Relaxed structures: Pnnm CaCl2(010) on P4/nmm LaCuOS(101)

3 cells of CaCl2(010) on 2 of LaCuOS(101), with [001] along [010]; the film is strained by +0.4% and −4.3% in the plane and +2.1% along its normal. The learned potential PET-MAD placed the film on the substrate, for up to three pairs of terminations. DFT then relaxed up to 6 Å on each side of the interface, with the rest of the substrate held and the rest of the film rigid, and the same atoms of each slab alone.

The interface (18 Ca, 36 Cl, 24 Cu, 24 La, 24 O and 24 S atoms), relaxed in r2SCAN+rVV10:
150
Lattice="3.9645 0 0 0 18.6933 0 0 0 53.76" pbc="T T F"
S 0.005 1.304 6.614
S 0.005 10.65 6.614
O 3.963 4.824 6.968
O 3.963 14.171 6.968
Cu 1.985 0.558 7.388
La 1.975 3.729 7.431
Cu 1.985 9.905 7.388
La 1.975 13.075 7.431
La 3.963 6.772 8.277
La 3.963 16.119 8.277
O 1.981 5.675 8.746
O 1.981 15.022 8.746
Cu 0.003 1.07 8.974
Cu 0.003 10.416 8.974
S 1.989 9.019 9.517
S 1.989 18.366 9.517
S 0.005 3.103 10.065
S 0.005 12.45 10.065
Cu 1.982 1.807 10.608
O 0 6.44 10.57
Cu 1.982 11.154 10.608
O 0 15.787 10.57
La 1.98 5.316 11.14
La 1.98 14.662 11.14
La 0 8.44 11.862
La 0 17.787 11.862
Cu 0 2.62 12.399
O 1.982 7.294 12.399
Cu 0 11.967 12.399
O 1.982 16.64 12.399
S 1.982 1.4 12.971
S 1.982 10.746 12.971
S 0 4.682 13.623
S 0 14.028 13.623
Cu 1.982 3.461 14.194
O 0 8.134 14.194
Cu 1.982 12.808 14.194
O 0 17.481 14.194
La 1.982 6.988 14.731
La 1.982 16.334 14.731
La 0 0.775 15.452
La 0 10.122 15.452
Cu 0 4.302 15.989
O 1.982 8.975 15.989
Cu 0 13.649 15.989
O 1.982 18.322 15.989
S 1.982 3.081 16.561
S 1.982 12.428 16.561
S 0 6.363 17.213
S 0 15.71 17.213
O 0 0.469 17.784
Cu 1.982 5.143 17.784
O 0 9.816 17.784
Cu 1.982 14.489 17.784
La 1.982 8.669 18.321
La 1.982 18.016 18.321
La 0 2.457 19.043
La 0 11.803 19.043
O 1.982 1.31 19.579
Cu 0 5.983 19.579
O 1.982 10.657 19.579
Cu 0 15.33 19.579
S 1.982 4.763 20.151
S 1.982 14.11 20.151
S 0 8.045 20.803
S 0 17.391 20.803
O 0 2.151 21.375
Cu 1.982 6.824 21.375
O 0 11.498 21.375
Cu 1.982 16.171 21.375
La 1.982 1.004 21.912
La 1.982 10.351 21.912
La 3.964 4.152 22.599
La 3.964 13.481 22.691
O 1.982 3.005 23.129
Cu 3.963 7.665 23.184
Cu 3.964 16.925 23.167
O 1.982 12.347 23.252
S 1.982 6.411 23.689
S 1.982 15.697 23.801
S 3.963 0.337 24.296
S 3.964 9.808 24.328
Cu 1.981 8.414 24.832
O 3.964 3.796 24.913
Cu 1.98 17.76 24.92
O 3.964 13.194 25.124
La 1.981 2.708 25.451
La 1.981 11.99 25.557
La 3.963 5.706 26.277
Cu 3.962 8.918 26.466
La 3.963 15.075 26.488
Cu 3.962 18.268 26.502
O 1.981 4.644 26.649
O 1.981 13.934 27.109
S 1.98 8.112 27.185
S 1.98 17.395 27.327
Cl 3.963 1.832 27.682
Cl 3.963 11.42 28.016
Cl 3.963 5.262 29.175
Ca 1.981 13.023 29.18
Ca 1.98 0.725 29.333
Ca 1.981 6.994 29.726
Cl 3.963 14.733 29.936
Cl 3.963 8.677 30.482
Cl 3.962 1.718 30.92
Cl 1.98 17.489 31.3
Cl 1.981 11.679 31.601
Cl 1.981 5.512 32.004
Ca 3.963 16.28 32.647
Ca 3.963 3.857 32.702
Ca 3.963 10.127 32.715
Cl 1.98 2.385 33.794
Cl 1.98 8.616 33.794
Cl 1.98 14.847 33.794
Cl 3.962 5.498 34.887
Cl 3.962 11.729 34.887
Cl 3.962 17.96 34.887
Ca 1.979 0.744 35.991
Ca 1.979 6.975 35.991
Ca 1.979 13.206 35.991
Cl 3.961 2.223 37.095
Cl 3.961 8.454 37.095
Cl 3.961 14.685 37.095
Cl 1.979 5.341 38.194
Cl 1.979 11.572 38.194
Cl 1.979 17.803 38.194
Ca 3.962 3.861 39.296
Ca 3.962 10.092 39.296
Ca 3.962 16.323 39.296
Cl 1.98 2.385 40.402
Cl 1.98 8.616 40.402
Cl 1.98 14.847 40.402
Cl 3.962 5.498 41.495
Cl 3.962 11.729 41.495
Cl 3.962 17.96 41.495
Ca 1.979 0.751 42.59
Ca 1.979 6.982 42.59
Ca 1.979 13.214 42.59
Cl 3.962 2.319 43.58
Cl 3.962 8.55 43.58
Cl 3.962 14.781 43.58
Cl 1.982 5.498 44.882
Cl 1.982 11.729 44.882
Cl 1.982 17.96 44.882
Ca 0 3.835 45.824
Ca 0 10.066 45.824
Ca 0 16.297 45.824
Cl 1.982 2.753 47.16
Cl 1.982 8.984 47.16
Cl 1.982 15.215 47.16

The strained slab of Pnnm CaCl2(010) alone (18 Ca and 36 Cl atoms), relaxed in r2SCAN+rVV10:
54
Lattice="3.9645 0 0 0 18.6933 0 0 0 33.6" pbc="T T F"
Cl 3.963 5.862 7.289
Cl 0.001 12.094 7.288
Cl 0 18.325 7.288
Ca 1.983 0.719 8.617
Ca 1.982 6.949 8.617
Ca 1.984 13.181 8.615
Cl 0 2.392 9.547
Cl 0 8.619 9.551
Cl 0.002 14.849 9.551
Cl 1.981 5.436 10.862
Cl 1.981 11.667 10.86
Cl 1.98 17.897 10.86
Ca 3.962 3.866 11.849
Ca 3.963 10.098 11.848
Ca 3.962 16.329 11.848
Cl 1.981 2.384 12.947
Cl 1.981 8.615 12.947
Cl 1.981 14.846 12.947
Cl 3.963 5.497 14.039
Cl 3.963 11.728 14.039
Cl 3.963 17.959 14.039
Ca 1.98 0.743 15.143
Ca 1.98 6.974 15.143
Ca 1.98 13.206 15.143
Cl 3.962 2.223 16.247
Cl 3.962 8.454 16.247
Cl 3.962 14.685 16.247
Cl 1.98 5.34 17.346
Cl 1.98 11.571 17.346
Cl 1.98 17.802 17.346
Ca 3.963 3.86 18.448
Ca 3.963 10.091 18.448
Ca 3.963 16.322 18.448
Cl 1.981 2.384 19.555
Cl 1.981 8.615 19.555
Cl 1.981 14.846 19.555
Cl 3.963 5.497 20.648
Cl 3.963 11.728 20.648
Cl 3.963 17.959 20.648
Ca 1.98 0.751 21.742
Ca 1.98 6.982 21.742
Ca 1.98 13.213 21.742
Cl 3.963 2.318 22.733
Cl 3.963 8.549 22.733
Cl 3.963 14.78 22.733
Cl 1.983 5.497 24.035
Cl 1.983 11.728 24.035
Cl 1.983 17.959 24.035
Ca 0.001 3.834 24.976
Ca 0.001 10.065 24.976
Ca 0.001 16.297 24.976
Cl 1.983 2.752 26.312
Cl 1.983 8.983 26.312
Cl 1.983 15.214 26.312

The interface (18 Ca, 36 Cl, 24 Cu, 24 La, 24 O and 24 S atoms), relaxed in r2SCAN+rVV10:
150
Lattice="3.9645 0 0 0 18.6933 0 0 0 56" pbc="T T F"
La 0.002 6.984 7.37
La 0.002 16.33 7.37
O 1.984 5.944 7.566
O 1.984 15.291 7.566
S 1.989 9.231 8.23
S 1.989 18.578 8.23
Cu 0.005 1.007 8.345
Cu 0.005 10.354 8.345
S 0.003 3.155 9.089
S 0.003 12.502 9.089
O 0.003 6.518 9.524
O 0.003 15.865 9.524
Cu 1.983 1.986 9.744
Cu 1.983 11.332 9.744
La 1.982 5.305 9.975
La 1.982 14.652 9.975
La 3.963 8.467 10.904
La 3.963 17.814 10.904
Cu 0.004 2.648 11.407
O 1.983 7.282 11.354
Cu 0.004 11.995 11.407
O 1.983 16.629 11.354
S 1.988 1.373 12.009
S 1.988 10.719 12.009
S 0 4.682 12.6
S 0 14.028 12.6
Cu 1.982 3.461 13.171
O 0 8.134 13.171
Cu 1.982 12.808 13.171
O 0 17.481 13.171
La 1.982 6.988 13.708
La 1.982 16.334 13.708
La 0 0.775 14.429
La 0 10.122 14.429
Cu 0 4.302 14.966
O 1.982 8.975 14.966
Cu 0 13.649 14.966
O 1.982 18.322 14.966
S 1.982 3.081 15.538
S 1.982 12.428 15.538
S 0 6.363 16.19
S 0 15.71 16.19
O 0 0.469 16.762
Cu 1.982 5.143 16.762
O 0 9.816 16.762
Cu 1.982 14.489 16.762
La 1.982 8.669 17.299
La 1.982 18.016 17.299
La 0 2.457 18.02
La 0 11.803 18.02
O 1.982 1.31 18.557
Cu 0 5.983 18.557
O 1.982 10.657 18.557
Cu 0 15.33 18.557
S 1.982 4.763 19.128
S 1.982 14.11 19.128
S 0 8.045 19.78
S 0 17.391 19.78
O 0 2.151 20.352
Cu 1.982 6.824 20.352
O 0 11.498 20.352
Cu 1.982 16.171 20.352
La 1.982 1.004 20.889
La 1.982 10.351 20.889
La 0 4.138 21.61
La 0 13.485 21.61
O 1.982 2.992 22.147
Cu 0 7.665 22.147
O 1.982 12.338 22.147
Cu 0 17.012 22.147
S 1.982 6.444 22.719
S 1.982 15.791 22.719
S 0 9.806 23.285
S 3.963 0.396 23.358
Cu 1.982 8.491 23.876
Cu 1.978 17.875 23.885
O 0 3.81 23.982
O 0 13.263 23.987
La 1.982 2.669 24.481
La 1.983 12.061 24.452
La 0.001 15.279 25.166
La 0.001 5.804 25.328
Cu 0.001 9.161 25.541
O 1.983 4.599 25.812
Cu 0.003 18.642 25.797
O 1.983 14.098 25.896
S 1.983 8.002 26.171
S 1.985 17.36 26.15
Cu 1.983 10.113 26.938
S 0.001 11.235 26.996
Cu 1.985 0.705 27.302
S 0.003 1.92 27.301
O 0.001 5.342 27.664
La 1.983 4.406 28.092
La 1.983 13.328 28.088
O 0.001 14.168 28.873
Cl 1.987 18.192 29.538
Cl 1.985 7.09 29.643
Ca 0.004 1.131 30.149
Cl 1.987 2.99 30.822
Cl 1.984 12.259 30.811
Ca 0.003 8.176 30.97
Ca 0.001 14.204 31.085
Cl 1.984 15.818 32.002
Cl 1.986 9.243 32.422
Cl 0.004 6.041 32.708
Cl 0.003 0.329 32.919
Cl 0.003 13.018 33.549
Ca 1.986 17.544 34.104
Ca 1.986 5.086 34.234
Ca 1.985 11.378 34.183
Cl 0.003 3.626 35.295
Cl 0.003 9.857 35.295
Cl 0.003 16.088 35.295
Cl 1.985 0.508 36.388
Cl 1.985 6.739 36.388
Cl 1.985 12.97 36.388
Ca 0.002 1.985 37.492
Ca 0.002 8.216 37.492
Ca 0.002 14.447 37.492
Cl 1.984 3.464 38.596
Cl 1.984 9.695 38.596
Cl 1.984 15.926 38.596
Cl 0.002 0.35 39.695
Cl 0.002 6.582 39.695
Cl 0.002 12.813 39.695
Ca 1.985 5.102 40.797
Ca 1.985 11.333 40.797
Ca 1.985 17.564 40.797
Cl 0.003 3.626 41.903
Cl 0.003 9.857 41.903
Cl 0.003 16.088 41.903
Cl 1.985 0.508 42.996
Cl 1.985 6.739 42.996
Cl 1.985 12.97 42.996
Ca 0.002 1.992 44.091
Ca 0.002 8.223 44.091
Ca 0.002 14.454 44.091
Cl 1.985 3.56 45.081
Cl 1.985 9.791 45.081
Cl 1.985 16.022 45.081
Cl 0.005 0.508 46.383
Cl 0.005 6.739 46.383
Cl 0.005 12.97 46.383
Ca 1.987 5.076 47.325
Ca 1.987 11.307 47.325
Ca 1.987 17.538 47.325
Cl 0.004 3.993 48.661
Cl 0.004 10.225 48.661
Cl 0.004 16.456 48.661
